Relaxed structures: HfSr on amorphous HfO2

The learned potential PET-MAD made the oxide and the electrode by melting and quenching. DFT then relaxed the atoms toward forces of 0.1 eV/Å.

A periodic stack of oxide and electrode (Hf58O84Sr15), relaxed in r2SCAN:
157
Lattice="10.5 0 0 0 10.5 0 0 0 25.3512" pbc="T T T"
Hf 4.955 0.066 0.293
O 8.333 2.772 0.253
O 6.904 9.442 0.58
Hf 6.701 6.97 0.667
O 0.797 2.04 0.834
O 9.965 7.545 0.96
O 5.447 5.472 1.277
O 3.146 4.144 1.363
O 0.235 4.539 1.476
O 3.019 6.674 1.533
O 4.157 9.366 1.605
O 1.521 9.842 1.616
O 8.618 0.402 1.955
O 5.766 0.957 2.054
O 8.135 6.126 2.057
Hf 10.177 9.307 2.07
Hf 1.692 3.152 2.311
Hf 10.1 6.157 2.461
O 6.309 7.753 2.543
Hf 2.787 8.383 2.689
Hf 6.808 9.712 2.74
Hf 4.099 5.327 2.906
O 0.778 7.745 3.092
O 2.656 1.565 3.181
O 4.81 3.332 3.521
O 8.668 8.45 3.549
Hf 4.583 1.286 3.636
O 0.249 2.573 3.677
Hf 8.87 1.62 3.756
O 2.299 4.578 3.842
Hf 7.446 6.726 3.926
O 10.308 10.463 3.866
O 3.73 7.098 3.999
O 7.807 3.273 4.075
O 5.265 9.891 4.11
O 5.821 5.559 4.257
O 9.257 5.686 4.317
O 7.633 0.202 4.411
O 2.468 9.668 4.487
Hf 1.373 0.994 4.79
Hf 6.017 3.589 5.157
O 5.535 1.63 5.448
Hf 9.584 9.207 5.415
O 6.569 7.857 5.487
Hf 9.201 4.053 5.627
O 9.422 2.024 5.745
Hf 2.365 4.387 5.831
Hf 4.766 6.714 5.877
O 2.324 2.344 5.951
Hf 6.156 9.96 5.994
Hf 2.142 8.474 6.149
O 4.45 4.501 6.223
O 0.105 7.804 6.305
O 0.682 10.313 6.327
O 7.435 4.46 6.435
O 2.628 6.441 6.391
O 0.459 4.535 6.475
O 8.174 9.673 6.714
O 5.316 6.82 7.799
Sr 9.432 0.979 8.021
Sr 3.032 1.086 8.054
Sr 7.745 7.631 8.061
Sr 0.81 6.102 8.413
Sr 5.694 4.496 8.587
Hf 4.314 8.387 8.622
Hf 6.094 0.211 9.772
Hf 7.453 2.669 11.085
Hf 4.563 2.194 11.247
Hf 6.406 8.195 11.157
Hf 0.298 8.327 11.166
Hf 8.396 5.888 11.273
Hf 8.74 10.329 11.315
Hf 2.969 6.836 11.443
Sr 0.956 2.772 11.496
Hf 3.761 9.695 11.477
Hf 5.426 4.88 11.999
Hf 6.417 0.263 12.74
Hf 0.327 5.908 12.764
Hf 8.832 8.039 13.335
Hf 2.997 5.22 13.843
Hf 1.73 8.133 13.785
Sr 5.212 7.587 14.235
Sr 7.773 4.235 14.263
Sr 4.019 1.871 14.733
Sr 10.116 0.646 14.751
Sr 0.446 6.048 16.525
Sr 7.505 8.649 17.067
Sr 4.555 4.943 17.859
Sr 8.129 2.83 17.979
Sr 3.223 8.863 17.972
O 10.263 1.71 18.366
O 10.046 4.647 18.503
O 8.004 0.152 18.558
O 5.621 9.108 18.7
O 7.217 6.839 18.801
O 2.698 3.821 18.927
Hf 9.958 10.366 19.088
O 5.668 2.402 19.233
Hf 0.834 3.206 19.203
Hf 6.178 0.424 19.475
O 4.224 6.847 19.539
Hf 8.935 6.109 19.612
O 1.356 9.501 19.622
O 1.94 1.593 19.922
O 7.996 4.301 20.098
Hf 5.977 7.72 20.145
O 9.37 8.425 20.054
Hf 3.728 2.559 20.341
O 4.255 0.393 20.394
O 4.953 4.46 20.468
Hf 0.85 7.818 20.703
O 7.366 1.471 20.9
O 1.805 6.045 20.961
O 9.79 0.337 21.077
Hf 6.576 3.429 21.096
Hf 2.388 0.135 21.235
O 0.182 3.222 21.159
O 6.634 9.56 21.158
Hf 3.766 5.832 21.298
O 7.627 7.075 21.391
O 9.913 6.019 21.451
O 2.671 8.603 21.697
O 2.867 3.909 21.859
Hf 8.576 8.909 21.931
O 4.979 7.295 21.986
Hf 9.331 1.977 22.173
O 5.034 2.283 22.242
Hf 0.929 4.796 22.405
O 0.062 8.611 22.431
Hf 6.263 0.652 22.626
O 6.695 4.771 22.675
O 7.501 2.492 22.942
Hf 8.386 5.883 22.947
O 1.91 0.779 23.1
O 9.477 4.013 23.199
O 8.082 10.455 23.261
Hf 3.206 2.463 23.35
O 3.015 6.164 23.437
Hf 3.738 8.167 23.4
O 4.861 9.909 23.608
O 8.535 7.771 23.735
O 1.539 3.578 24.021
O 0.177 5.998 23.998
O 10.002 1.562 24.051
Hf 6.683 3.635 24.443
O 4.664 3.843 24.427
Hf 0.075 7.93 24.387
O 1.978 8.814 24.468
O 6.32 1.364 24.713
O 5.001 7.241 24.845
O 7.593 5.45 24.885
Hf 1.401 0.359 25.064
Hf 10.234 3.478 25.081
Hf 8.309 0.703 25.237
O 3.331 1.19 25.194
Hf 3.803 5.527 25.282
O 10.005 9.868 25.333

A periodic stack of oxide and electrode (Hf58O84Sr15), relaxed in r2SCAN:
157
Lattice="10.5 0 0 0 10.5 0 0 0 24.4184" pbc="T T T"
O 1.001 1.044 0.156
Hf 5.531 3.057 0.221
O 6.449 8.933 0.163
Hf 7.69 0.039 0.373
O 9.229 8.022 0.396
O 4.671 1.142 0.609
O 7.3 1.982 0.705
O 1.016 5.671 0.948
Hf 2.501 7.269 0.875
O 3.714 8.966 1.053
O 3.954 3.355 1.499
O 9.441 10.402 1.498
O 9.698 3.24 1.739
O 4.197 6.553 1.745
O 6.954 6.97 1.847
O 6.234 4.126 1.867
Hf 0.266 1.38 2.043
Hf 5.482 8.512 1.988
O 2.412 0.762 2.149
O 1.346 8.418 2.056
O 6.891 10.026 2.212
Hf 9.88 8.504 2.396
Hf 7.76 2.932 2.619
Hf 4.287 1.577 2.684
O 9.453 6.46 2.699
Hf 0.156 4.821 2.757
Hf 4.329 4.871 2.805
O 2.207 5.194 3.31
O 4.425 10.069 3.283
O 6.204 1.76 3.452
Hf 2.366 9.559 3.471
O 0.501 0.032 3.62
O 0.745 2.748 3.65
O 8.757 1.454 3.658
Hf 7.516 6.576 3.811
O 8.31 4.484 3.866
O 8.517 8.681 3.886
O 3.764 3.091 4.007
O 3.255 7.762 4.12
O 6.089 8.216 4.075
Hf 7.044 10.434 4.193
O 5.636 5.444 4.274
O 0.507 8.088 4.301
Hf 2.083 3.564 4.995
O 0.346 4.994 4.975
Hf 1.803 6.71 5.144
Hf 10.209 1.174 5.218
O 2.848 9.968 5.48
O 8.47 6.707 5.625
Hf 4.542 8.579 5.562
O 8.453 10.427 5.704
O 5.597 10.476 5.738
Hf 9.555 8.545 5.773
O 2.962 5.181 5.928
Hf 8.899 4.423 5.953
O 1.743 1.943 6.09
Hf 5.097 4.855 6.268
O 9.518 2.616 6.431
Hf 3.835 1.077 6.505
O 0.275 10.148 6.467
O 5.272 6.981 6.648
O 7.036 4.519 6.653
O 0.621 7.438 6.71
O 4.387 3.018 6.794
Hf 1.919 9.058 7.257
Sr 7.155 0.352 7.837
Sr 7.454 6.735 8.008
Hf 4.061 7.305 8.422
Sr 0.521 1.543 8.543
Sr 0.718 5.797 8.539
Sr 4.103 3.296 9.337
Hf 3.847 10.185 9.282
Hf 1.636 8.808 10.41
Hf 9.088 9.098 10.561
Hf 5.558 7.994 10.936
Sr 7.297 4.812 11.242
Hf 3.109 6.309 11.356
Sr 6.356 0.627 11.712
Hf 10.37 6.61 11.658
Hf 2.075 0.923 11.806
Hf 9.698 1.421 11.926
Hf 1.379 3.851 12.084
Hf 3.243 8.97 12.93
Hf 7.85 7.903 12.982
Hf 0.184 9.194 13.028
Hf 5.016 6.908 13.585
Sr 4.398 3.426 13.809
Hf 1.738 6.516 13.945
Sr 9.185 4.47 14.43
Sr 1.289 1.336 15.136
Sr 6.004 10.292 15.307
Sr 6.18 5.982 16.692
Sr 9.066 8.134 16.814
Sr 2.178 4.598 16.902
Sr 2.798 8.568 17.16
O 7.428 10.284 17.346
O 4.57 10.322 17.472
O 2.131 2.205 17.597
O 9.528 2.45 17.599
Hf 4.062 1.642 17.908
O 5.98 2.324 18.093
Hf 7.863 1.459 18.307
Hf 9.033 4.519 18.324
O 4.871 7.772 18.355
O 0.962 10.438 18.387
O 5.138 4.954 18.544
O 7.923 6.157 18.453
O 2.429 6.156 18.695
O 0.467 4.344 18.832
Hf 6.135 9.343 18.82
Hf 0.58 1.943 18.853
O 10.06 7.621 19.179
O 7.858 3.356 19.466
Hf 4.16 6.368 19.555
O 9.426 0.869 19.778
Hf 5.769 3.516 19.821
O 6.836 0.526 19.868
O 4.028 2.355 19.909
Hf 0.248 9.41 19.933
Hf 0.805 6.092 20.032
Hf 8.088 7.298 20.215
O 1.919 8.123 20.204
O 9.332 5.439 20.616
O 6.363 8.436 20.609
O 1.264 2.165 20.724
O 4.216 4.617 20.841
O 9.043 9.053 21.018
O 6.644 5.447 21.061
O 1.761 4.993 21.38
Hf 7.928 1.02 21.499
O 4.252 7.179 21.481
O 6.716 2.724 21.649
Hf 2.876 3.131 21.606
O 0.869 9.952 21.817
Hf 8.192 4.273 21.951
O 9.27 2.543 22.08
O 0.466 7.126 22.13
Hf 2.47 8.149 22.168
Hf 5.091 5.438 22.5
Hf 0.515 1.487 22.65
O 7.97 7.638 22.632
Hf 5.799 8.711 22.589
O 2.734 1.381 22.728
O 6.736 0.049 22.773
O 3.927 9.455 22.818
Hf 9.852 8.695 22.933
O 9.236 0.2 23.189
O 1.176 3.39 23.159
O 4.239 3.727 23.199
Hf 0.805 5.301 23.339
O 2.701 6.442 23.447
O 9.229 5.29 23.48
O 6.755 4.641 23.608
O 5.693 6.934 23.651
O 1.595 8.791 23.94
Hf 7.656 6.6 24.348
Hf 2.938 0.158 24.353

A periodic stack of oxide and electrode (Hf58O84Sr15), relaxed in r2SCAN:
157
Lattice="10.5 0 0 0 10.5 0 0 0 24.7017" pbc="T T T"
O 0.997 0.555 0.167
Hf 8.455 7.357 0.249
Hf 1.179 4.377 0.429
O 7.987 3.142 0.465
O 10.011 5.918 0.988
Hf 5.98 9.947 0.967
O 2.084 6.073 1.249
O 4.698 2.875 1.271
O 10.386 3.068 1.319
O 7.433 5.94 1.309
O 3.782 0.195 1.536
O 9.673 8.576 1.484
O 1.936 8.827 1.5
Hf 10.15 1.084 1.577
Hf 6.611 2.075 1.707
O 4.587 6.149 1.715
O 7.19 8.352 1.688
O 7.92 0.271 1.801
O 2.426 3.763 2.047
Hf 8.602 4.343 1.981
Hf 0.641 7.336 2.099
O 1.516 1.027 2.641
Hf 3.436 2.057 2.721
Hf 6.209 6.855 2.722
O 5.029 8.749 2.756
O 8.365 2.552 3.087
Hf 3.2 5.354 3.125
Hf 3.164 9.324 3.076
Hf 8.45 9.305 3.211
O 5.494 1.486 3.294
O 2.414 7.342 3.453
O 9.871 0.232 3.569
O 9.894 4.958 3.561
O 7.205 5.084 3.611
O 10.169 7.619 3.935
O 4.173 3.648 4.12
O 7.532 7.693 4.149
O 3.452 0.543 4.295
O 4.889 6.173 4.366
O 1.851 2.695 4.54
O 7.484 0.064 4.677
Hf 1.123 0.748 4.663
O 1.879 5.335 4.693
Hf 8.676 6.087 4.806
Hf 8.409 1.931 4.943
O 1.759 9.29 4.865
Hf 5.497 0.57 5.081
Hf 5.888 4.378 5.125
Hf 0.351 4.045 5.337
Hf 1.35 7.266 5.32
O 6.55 2.482 5.562
O 10.258 1.928 5.703
O 8.778 4 5.684
O 5.127 9.136 5.718
Hf 3.126 2.875 6.12
O 10.287 6.059 6.121
O 6.892 5.95 6.158
Hf 5.115 7.274 6.21
O 3.117 7.207 6.443
O 4.462 1.365 6.63
O 4.591 4.29 6.716
O 1.555 3.806 7.002
Sr 3.055 9.791 7.061
Sr 5.866 2.669 8.21
Sr 8.492 5.538 8.234
Sr 0.353 1.968 8.401
Sr 2.873 5.525 8.487
Sr 7.898 9.398 9.07
Sr 4.199 0.164 10.444
Sr 0.941 8.366 10.78
Hf 7.948 2.12 10.946
Hf 5.428 7.294 10.874
Hf 10.207 4.265 11.325
Hf 2.568 3.15 11.459
Hf 5.83 4.385 11.64
Hf 8.173 6.466 11.893
Hf 10.425 1.619 12.396
Hf 6.93 9.309 12.451
Hf 3.223 5.866 12.61
Hf 5.866 1.654 12.91
Hf 3.97 8.671 13.111
Hf 2.732 0.956 13.392
Hf 8.223 3.712 13.489
Hf 5.986 6.606 13.68
Hf 1.138 3.716 13.941
Hf 4.095 3.538 13.951
Sr 10.392 9.028 14.306
Sr 5.759 10.095 15.824
Sr 2.879 6.616 16.287
Sr 5.762 4.167 16.733
Sr 9.065 6.106 16.662
Sr 9.402 2.113 16.841
Sr 2.433 0.971 16.978
O 4.116 5.312 18.029
O 1.002 6.149 18.072
O 0.947 2.377 18.426
O 9.427 4.194 18.395
O 7.129 5.841 18.385
O 0.475 9.973 18.42
O 9.054 7.835 18.663
O 5.225 7.784 18.762
Hf 0.514 8.043 18.823
O 6.537 2.822 18.956
Hf 0.928 4.357 18.967
O 6.56 9.817 19.081
Hf 4.367 9.592 19.196
O 8.956 1.344 19.271
Hf 7.838 4.381 19.547
Hf 7.204 7.696 19.531
O 2.813 7.989 19.606
Hf 4.187 6.262 19.726
O 2.549 0.163 19.823
Hf 0.443 0.916 19.783
Hf 4.554 3.077 19.76
O 2.766 4.189 19.943
Hf 7.128 1.021 19.953
O 4.946 1.108 20.283
O 5.487 4.725 20.444
O 0.397 4.809 20.833
O 8.22 6.06 20.756
O 0.456 7.668 20.918
O 5.784 7.018 21.086
O 1.483 2.047 21.341
O 7.505 8.744 21.37
O 10.12 0.194 21.547
O 7.664 3.614 21.456
Hf 3.269 0.862 21.615
O 3.019 6.2 21.58
O 4.228 9.302 21.568
Hf 2.291 8.149 21.669
O 3.861 2.889 21.843
O 7.439 0.837 21.904
Hf 2.138 4.288 22.015
Hf 9.875 6.242 22.123
Hf 6.611 5.333 22.203
Hf 5.764 8.431 22.605
O 1.913 10.042 22.554
Hf 8.734 9.75 22.656
O 9.699 2.989 22.952
Hf 0.409 1.504 23.09
Hf 7.779 2.444 23.273
O 0.809 5.387 23.279
O 8.221 5.943 23.338
O 9.673 8.018 23.283
O 6.054 3.769 23.365
O 5.509 6.61 23.519
O 3.698 0.94 23.621
O 2.477 7.843 23.701
O 1.812 2.957 23.767
O 3.409 4.73 23.933
O 9.126 0.73 24.045
Hf 4.436 2.791 23.991
O 7.229 9.001 23.989
O 6.19 1.315 24.408
O 4.636 8.901 24.413
Hf 2.68 9.847 24.539
Hf 3.773 6.555 24.593

A periodic stack of oxide and electrode (Hf58O84Sr15), relaxed in r2SCAN:
157
Lattice="10.5 0 0 0 10.5 0 0 0 24.734" pbc="T T T"
O 4.815 0.503 0.029
O 9.026 8.395 0.019
Hf 3.16 1.816 0.187
Hf 3.3 7.331 0.343
Hf 7.287 7.237 0.536
O 1.216 1.304 0.582
O 9.142 6.053 0.931
O 7.134 10.268 0.925
O 9.039 2.977 1
O 4.107 5.591 1.077
O 1.583 6.454 1.142
O 5.326 7.896 1.208
O 2.994 9.117 1.213
Hf 7.168 1.929 1.49
O 5.402 3.092 1.563
O 2.654 3.299 1.579
O 6.749 5.447 1.573
O 0.542 9.506 1.707
Hf 5.015 9.905 1.69
Hf 9.043 9.603 1.892
O 3.407 0.964 2.166
Hf 8.823 4.618 2.264
O 7.831 8.016 2.403
Hf 2.31 5.019 2.475
O 8.595 0.827 2.749
O 5.864 0.918 2.918
O 7.568 3.195 3.027
Hf 5.182 5.627 2.97
Hf 2.015 10.17 2.973
O 0.193 4.372 3.068
Hf 4.084 2.754 3.176
O 3.359 6.512 3.535
O 4.228 9.488 3.614
O 1.033 1.134 3.967
O 9.519 9.174 3.955
O 8.1 5.481 4.077
O 2.506 3.747 4.223
Hf 7.672 7.564 4.329
O 5.423 4.103 4.369
Hf 0.634 3.037 4.549
O 5.707 7.114 4.48
O 1.902 8.839 4.491
Hf 8.589 0.489 4.757
Hf 5.341 0.291 4.883
O 4.064 1.752 5.049
O 9.191 2.474 5.044
Hf 7.314 3.608 4.996
Hf 3.797 7.91 5.003
O 7.099 9.517 4.952
O 6.909 1.598 5.465
Hf 0.168 8.641 5.645
O 0.818 6.726 5.897
O 8.834 7.452 5.962
O 4.629 9.449 6.245
Sr 3.715 4.091 6.338
O 0.446 3.902 6.398
O 9.518 10.301 6.435
O 3.62 6.792 6.704
O 7.907 4.425 6.816
Hf 9.764 5.664 6.815
O 1.436 9.082 7.211
Sr 7.106 8.75 7.416
Sr 9.269 2.313 7.565
Hf 1.752 7.115 7.761
Sr 3.296 0.038 8.088
Hf 7.046 5.004 8.65
Hf 4.658 6.66 8.691
Sr 10.234 9.618 8.885
Hf 1.313 4.19 8.979
Hf 10.02 6.093 9.788
Hf 4 3.983 9.882
Hf 2.454 6.748 10.413
Sr 6.804 1.616 10.536
Sr 0.794 1.548 11.492
Sr 7.243 8.377 11.516
Hf 3.424 9.267 11.699
Hf 4.757 5.957 11.81
Hf 0.589 8.424 11.944
Hf 1.766 4.689 11.998
Sr 8.248 4.805 12.899
Sr 4.359 2.409 13.228
Hf 2.478 7.113 13.682
Hf 2.006 9.896 14.209
Hf 4.833 8.901 14.308
Sr 8.618 0.914 14.76
Hf 4.873 6.048 14.761
Sr 9.726 7.814 15.474
Sr 1.722 4.203 15.885
Hf 3.168 7.895 16.53
Sr 4.272 0.736 16.751
Sr 6.012 3.986 16.921
O 9.169 1.093 17.098
Hf 5.978 7.609 17.193
O 0.185 8.664 17.69
Hf 0.156 0.087 18.067
O 6.025 1.844 18.3
O 7.926 3.84 18.343
O 1.732 5.249 18.435
O 6.054 5.951 18.517
Hf 8.021 1.886 18.603
O 4.132 3.873 18.626
O 2.559 7.683 18.608
O 6.235 8.978 18.712
Hf 3.862 5.903 18.761
Hf 0.497 6.993 18.896
O 8.755 7.33 19
O 3.871 0.346 19.121
O 8.903 10.289 19.278
Hf 1.04 3.624 19.454
Hf 7.881 5.492 19.524
Hf 4.236 8.952 19.517
O 9.982 2.356 19.572
Hf 4.546 2.227 19.742
O 9.967 5.169 19.753
O 0.882 0.273 20.026
Hf 7.671 8.726 20.09
O 2.559 2.58 20.477
O 7.663 1.554 20.587
O 3.972 6.801 20.693
O 0.843 7.527 20.693
O 7.121 6.891 20.902
Hf 9.611 0.776 21.024
O 5.369 3.291 21.214
O 5.648 8.987 21.193
O 7.919 4.374 21.288
O 1.285 4.496 21.301
O 2.968 9.32 21.275
Hf 2.228 0.754 21.555
O 4.263 1.059 21.641
O 8.62 9.59 21.752
Hf 9.839 4.663 21.936
Hf 2.345 7.476 21.926
Hf 7.009 2.669 22.15
Hf 5.71 6.978 22.313
Hf 3.05 4.092 22.416
O 9.299 2.446 22.472
O 0.422 0.354 22.597
O 9.722 6.45 22.601
O 4.725 5.295 22.826
Hf 4.808 10.082 22.83
O 6.637 0.695 22.88
O 1.885 2.539 23.16
O 2.282 5.836 23.267
O 4.063 8.007 23.274
O 2.758 0.073 23.544
O 6.554 8.491 23.611
Hf 7.964 9.91 23.639
O 1.375 8.098 23.748
O 6.815 5.977 23.788
O 4.129 3.232 23.917
O 0.012 4.398 23.927
O 6.919 3.034 24.183
Hf 10.344 2.393 24.266
Hf 0.134 6.415 24.364
Hf 0.966 9.971 24.419
Hf 5.575 4.491 24.645
O 9.456 0.413 24.681

A periodic stack of oxide and electrode (Hf58O84Sr15), relaxed in r2SCAN:
157
Lattice="10.5 0 0 0 10.5 0 0 0 25.3672" pbc="T T T"
Hf 2.353 4.508 0.023
Hf 6.148 3.616 0.053
Hf 1.218 1.086 0.269
Hf 0.239 8.349 0.638
O 7.914 4.891 0.683
Hf 7.935 0.898 0.849
O 9.82 1.715 0.87
O 6.015 1.797 1.024
O 1.781 9.685 1.038
O 0.101 4.391 1.218
O 9.39 9.633 1.362
O 1.73 7.294 1.523
O 7.024 7.025 1.764
O 4.314 8.959 1.793
O 6.967 9.862 1.846
O 2.522 4.92 1.897
O 9.766 7.053 1.904
O 5.717 4.325 1.961
O 1.49 1.916 2.155
O 7.955 2.56 2.575
Hf 10.1 2.84 2.605
Hf 7.461 5.156 2.744
Hf 0.838 5.751 2.729
Hf 8.328 8.382 2.675
O 4.168 0.962 2.909
Hf 2.59 8.663 2.857
Hf 5.626 2.546 2.979
Hf 5.504 9.889 3.27
O 9.367 4.642 3.421
Hf 2.544 1.799 3.81
O 1.724 10.204 3.832
O 1.186 3.657 4.018
O 1.804 7.18 4.007
O 9.733 1.502 4.099
O 6.421 1.047 4.158
O 7.883 6.553 4.198
O 7.009 8.909 4.18
O 9.681 8.87 4.295
O 4.151 3.031 4.378
O 6.69 3.857 4.393
O 4.205 8.702 4.402
Hf 7.928 2.128 5.028
Hf 0.164 0.045 5.162
Hf 9.136 5.511 5.401
O 1.581 1.524 5.618
Hf 0.804 7.395 5.729
Hf 8.11 8.78 5.826
O 9.365 3.46 5.974
O 8.533 0.26 6.067
Hf 1.06 3.502 6.072
Hf 5.044 3.833 6.081
O 4.997 5.804 6.234
Hf 4.606 7.77 6.21
O 0.655 5.457 6.467
O 6.669 2.522 6.611
O 9.181 7.206 6.584
O 0.515 9.243 6.61
O 3.013 3.699 6.677
O 2.638 7.484 6.661
O 6.376 8.63 6.769
Sr 6.162 0.399 7.919
Sr 2.664 5.609 8.184
Sr 8.526 3.174 8.387
Sr 2.018 9.119 8.521
Sr 2.728 2.248 8.785
Sr 8.911 7.344 9.399
Hf 5.92 5.303 10.113
Hf 5.101 8.425 10.19
Hf 5.602 2.488 11.057
Hf 3.527 6.258 11.284
Hf 3.5 0.243 11.443
Hf 0.652 5.088 11.44
Sr 10.063 0.923 11.513
Hf 8.129 4.5 11.611
Hf 6.392 10.282 11.948
Hf 2.978 3.393 11.971
Hf 1.306 8.019 12.022
Hf 6.875 7.172 12.138
Hf 5.305 4.706 13.147
Hf 4.306 8.463 13.156
Hf 9.659 6.191 13.572
Hf 4.609 1.516 13.693
Hf 2.359 5.957 13.759
Sr 7.704 2.781 14.477
Sr 1.049 2.928 14.646
Sr 7.632 9.277 15.025
Sr 1.505 9.347 15.43
Sr 5.189 6.265 16.847
Sr 8.984 5.659 17.128
Sr 4.407 2.555 17.158
Sr 9.54 1.488 17.725
O 6.68 4.5 17.652
O 9.213 3.738 18.726
O 0.328 6.058 18.77
O 2.885 2.317 19.069
O 2.034 8.745 19.081
O 5.05 7.284 19.195
Hf 0.117 8.019 19.201
O 10.214 10.168 19.175
Hf 7.272 3.625 19.329
O 8.577 7.808 19.315
Hf 1.925 0.608 19.353
O 7.69 1.353 19.411
O 5.395 2.741 19.481
O 4.005 10.405 19.454
O 6.653 9.493 19.671
Hf 0.243 4.4 19.898
Hf 3.783 8.488 20.077
Hf 5.753 0.779 20.186
O 0.634 2.243 20.285
O 7.158 5.419 20.339
Hf 6.813 7.499 20.326
Hf 8.564 10.091 20.377
O 2.115 4.651 20.627
Hf 3.643 3.25 20.73
O 10.494 8.319 21.209
O 1.801 10.463 21.321
O 7.59 3.19 21.449
O 10.223 5.449 21.488
O 4.519 1.579 21.591
O 2.81 7.337 21.626
O 4.674 4.732 21.696
O 5.037 8.711 21.733
O 6.918 0.38 21.842
O 8.052 8.522 21.761
O 9.419 0.661 21.862
Hf 0.743 1.621 22.25
Hf 6.578 4.742 22.304
O 6.349 6.792 22.299
Hf 1.664 5.715 22.378
O 2.548 2.69 22.485
Hf 1.433 8.886 22.639
Hf 9.512 7.061 22.737
Hf 8.017 1.833 22.914
O 9.834 2.84 23.11
Hf 4.444 7.038 23.082
Hf 6.745 9.301 23.246
O 6.021 2.847 23.434
Hf 4.194 1.903 23.599
O 8.358 5.404 23.584
O 0.915 0.207 23.781
O 5.165 0.069 23.937
O 3.063 5.781 23.885
O 3.035 8.536 23.898
O 0.09 8.239 24.049
O 0.549 5.376 24.098
O 8.133 8.004 24.249
O 7.8 0.203 24.323
O 5.752 5.396 24.304
O 5.51 8.067 24.577
O 1.262 2.913 24.836
Hf 9.649 4.054 24.788
O 7.977 2.706 24.861
O 3.196 0.93 25.121
O 4.054 3.426 25.059
Hf 7.111 6.625 25.138
Hf 3.985 9.59 25.252

A periodic stack of oxide and electrode (Hf58O84Sr15), relaxed in r2SCAN:
157
Lattice="10.5 0 0 0 10.5 0 0 0 25.2644" pbc="T T T"
Hf 2.779 2.073 0.06
O 4.236 3.519 0.354
Hf 6.435 2.768 0.627
Hf 5.461 10.253 0.577
O 1.4 5.783 0.696
O 8.406 3.695 0.817
Hf 5.988 6.802 0.828
O 7.05 8.738 0.912
O 4.394 8.473 0.951
O 4.049 6.034 1.12
O 1.609 8.385 1.086
Hf 0.103 3.541 1.183
O 2.196 0.522 1.345
O 9.732 8.002 1.442
Hf 0.224 9.952 1.404
O 5.021 1.516 1.592
O 7.804 6.19 1.633
O 10.335 1.603 1.879
O 2.149 3.071 1.927
Hf 3.828 4.342 2.299
Hf 0.748 6.83 2.297
O 5.889 3.95 2.393
O 7.498 2.134 2.562
O 8.881 10.012 2.62
O 10.087 4.937 2.672
Hf 8.04 8.2 2.657
Hf 7.942 4.265 2.828
O 5.769 10.022 2.814
O 5.847 7.331 2.9
Hf 4.248 8.734 3.136
Hf 2.231 1.295 3.207
O 1.883 5.368 3.492
O 0.842 10.212 3.453
Hf 5.83 1.569 3.564
O 2.22 7.862 3.62
Hf 9.334 1.205 3.687
O 3.803 2.668 3.807
O 9.88 7.455 3.949
O 4.412 5.29 4.046
O 3.648 0.031 4.091
O 9.059 3.215 4.27
O 7.589 5.569 4.307
O 0.89 2.196 4.489
Hf 0.483 4.162 4.516
O 7.478 0.847 4.682
O 7.436 8.196 4.758
Hf 5.874 6.514 4.996
Hf 2.811 6.397 5.09
O 4.38 7.967 5.056
Hf 0.622 8.92 5.125
O 5.941 2.953 5.21
O 9.764 0.074 5.417
Hf 8.858 6.699 5.63
Hf 4.124 3.562 5.707
O 2.143 4.433 5.822
Hf 7.831 9.868 5.937
O 9.907 5.026 6.028
O 1.294 7.135 6.091
O 1.955 9.843 6.203
Hf 3.926 10.386 6.282
O 4.514 5.598 6.401
O 3.516 1.784 6.533
Sr 7.87 3.488 6.541
O 5.891 10.138 6.533
O 9.418 8.386 6.556
O 7.147 6.341 6.665
Sr 0.833 1.29 7.114
Sr 1.002 5.383 8.004
Sr 5.732 5.972 8.61
Sr 6.325 0.565 8.878
Sr 9.287 8.607 9.012
Sr 3.227 9.002 10.015
Sr 3.097 2.432 10.192
Hf 9.152 2.501 10.398
Hf 6.37 3.396 11.04
Hf 0.519 0.528 11.258
Hf 8.602 5.357 11.506
Hf 8.324 10.229 11.812
Sr 3.146 5.767 11.896
Hf 6.619 7.917 11.864
Hf 0.361 8.286 12.029
Hf 5.442 0.465 12.348
Hf 7.834 2.281 13.23
Hf 6.385 5.366 13.331
Hf 2.414 10.16 13.277
Sr 0.442 3.534 13.623
Hf 4.513 8.257 13.708
Hf 8.749 7.354 13.951
Hf 10.138 10.086 14.218
Hf 7.046 9.9 14.411
Sr 4.473 2.784 14.613
Hf 1.474 7.728 14.612
Sr 5.941 6.423 16.664
Sr 3.304 9.929 16.775
Sr 8.221 2.877 17.029
Sr 9.471 8.789 17.612
O 7.003 4.637 18.369
O 7.156 7.662 18.405
O 9.598 1.688 18.62
O 2.249 0.692 18.682
O 4.803 9.695 18.825
O 1.556 3.726 19.405
Hf 8.085 6.107 19.438
O 10.002 7.026 19.394
Hf 0.87 1.89 19.551
O 4.343 2.603 19.698
Hf 6.263 8.798 19.881
O 9.213 9.786 19.884
Hf 3.828 0.556 19.973
Hf 6.126 3.549 19.996
Hf 8.333 1.113 20.19
O 9.412 4.698 20.236
Hf 0.845 5.572 20.248
O 6.734 5.405 20.733
O 2.929 5.607 20.721
O 6.643 0.015 20.807
O 7.868 7.646 20.957
O 2.216 1.615 21.138
O 5.208 7.671 21.126
O 3.136 9.354 21.081
O 9.967 1.93 21.213
Hf 2.995 3.564 21.229
O 1.175 7.318 21.319
Hf 9.999 8.507 21.28
O 7.421 2.646 21.356
O 4.906 3.949 21.751
O 0.916 4.274 21.845
Hf 3.211 7.365 21.909
O 4.476 0.903 21.955
Hf 9.117 3.852 22.082
O 0.658 10.008 22.086
Hf 6.672 6.664 22.359
O 8.277 0.365 22.835
Hf 2.819 10.47 22.805
Hf 6.269 0.889 22.902
O 7.494 4.849 23.02
O 9.22 8.298 23.056
Hf 10.212 0.946 23.185
O 9.801 5.511 23.297
O 4.876 6.372 23.328
O 2.939 3.498 23.384
O 2.352 6.211 23.562
O 3.014 8.626 23.615
O 9.855 2.883 23.696
Hf 4.847 4.324 23.725
O 6.151 9.522 23.73
O 6.04 2.686 23.858
Hf 1.051 4.667 23.945
O 1.588 1.123 23.953
O 7.347 7.131 24.342
Hf 8.104 9.237 24.341
O 4.112 0.609 24.494
Hf 8.431 5.367 24.806
O 9.803 10.316 24.927
O 7.03 0.853 25.218
O 6.288 4.918 25.23
Hf 2.809 7.288 25.213
